Relaxed structures: P-3m1 SrMg2Sb2(10-11) on P-3m1 SrMg2Bi2(10-11)

1 cell of SrMg2Sb2(10-11) on 1 of SrMg2Bi2(10-11), with [1-210] along [1-210]; the film is strained by +1.7% and +1.5% in the plane and −0.5% along its normal. The learned potential PET-MAD placed the film on the substrate, for up to three pairs of terminations. DFT then relaxed up to 6 Å on each side of the interface, with the rest of the substrate held and the rest of the film rigid, and the same atoms of each slab alone.

The interface (12 Bi, 26 Mg, 14 Sb and 13 Sr atoms), relaxed in r2SCAN+rVV10:
65
Lattice="4.7958 0 0 -2.3979 8.9598 0 0 0 60.48" pbc="T T F"
Mg 2.391 4.413 7.804
Bi -0.006 5.909 8.094
Sr 2.394 8.332 8.527
Bi 2.393 1.738 8.689
Mg -0.004 3.174 9.572
Mg 0.001 6.266 11.027
Bi 2.397 7.78 11.865
Sr 2.398 1.259 12.166
Bi 0 3.685 12.459
Mg 2.398 5.178 13.24
Mg 2.398 8.225 14.771
Bi 2.398 0.758 15.552
Sr 0 3.184 15.846
Bi 2.398 5.61 16.139
Mg 0 7.103 16.92
Mg 2.398 1.19 18.451
Bi 0 2.683 19.233
Sr 2.398 5.109 19.526
Bi 0 7.535 19.819
Mg 0 0.069 20.6
Mg 0 3.115 22.131
Bi 2.398 4.608 22.913
Sr 0 7.033 23.204
Bi 0.001 0.49 23.503
Mg 2.401 1.986 24.275
Mg 2.405 5.014 25.818
Bi 0.006 6.513 26.589
Sr 2.405 8.926 26.907
Bi 2.404 2.392 27.173
Mg 0.008 3.895 27.958
Mg 0.009 6.942 29.489
Sb 2.404 8.381 30.237
Sr 2.405 1.871 30.526
Sb 0.006 4.327 30.779
Mg 2.405 5.764 31.532
Mg 2.407 8.828 33.059
Sb 2.405 1.315 33.82
Sr 0.007 3.771 34.088
Sb 2.405 6.212 34.347
Mg 0.006 7.67 35.121
Mg 2.407 1.777 36.633
Sb 0.008 3.232 37.405
Sr 2.406 5.678 37.677
Sb 0.007 8.129 37.95
Mg 0.006 0.627 38.723
Mg 0.009 3.694 40.235
Sb 2.406 5.149 41.007
Sr 0.008 7.595 41.279
Sb 0.007 1.086 41.552
Mg 2.404 2.544 42.325
Mg 2.407 5.611 43.837
Sb 0.008 7.066 44.609
Sr 0.008 0.552 44.881
Sb 2.405 3.003 45.154
Mg 0.006 4.461 45.927
Mg 0.009 7.528 47.44
Sb 0.008 0.023 48.211
Sr 2.407 2.446 48.496
Sb 0.009 4.929 48.758
Mg 2.408 6.397 49.533
Mg 0.015 0.584 51.005
Sb 2.411 1.951 51.879
Sr 0.014 4.349 52.022
Sb 2.414 6.816 52.378
Mg 0.015 8.24 52.676

The strained slab of P-3m1 SrMg2Sb2(10-11) alone (14 Mg, 14 Sb and 7 Sr atoms), relaxed in r2SCAN+rVV10:
35
Lattice="4.7958 0 0 -2.3979 8.9598 0 0 0 35.84" pbc="T T F"
Mg 0.006 6.962 6.519
Sb 2.405 8.389 6.828
Sr 2.405 1.889 7.181
Sb 0.007 4.289 7.323
Mg 2.405 5.658 8.197
Mg 2.407 8.799 9.673
Sb 2.404 1.309 10.448
Sr 0.007 3.787 10.705
Sb 2.405 6.212 10.992
Mg 0.006 7.67 11.766
Mg 2.407 1.777 13.278
Sb 0.008 3.232 14.05
Sr 2.406 5.678 14.321
Sb 0.007 8.129 14.594
Mg 0.006 0.627 15.368
Mg 0.009 3.694 16.88
Sb 2.406 5.149 17.652
Sr 0.008 7.595 17.924
Sb 0.007 1.086 18.196
Mg 2.404 2.544 18.97
Mg 2.407 5.611 20.482
Sb 0.008 7.066 21.254
Sr 0.008 0.552 21.526
Sb 2.405 3.003 21.798
Mg 0.006 4.461 22.572
Mg 0.009 7.528 24.084
Sb 0.008 0.023 24.856
Sr 2.407 2.446 25.14
Sb 0.009 4.929 25.403
Mg 2.408 6.397 26.178
Mg 0.015 0.584 27.65
Sb 2.411 1.951 28.524
Sr 0.014 4.349 28.666
Sb 2.414 6.816 29.022
Mg 0.015 8.24 29.321
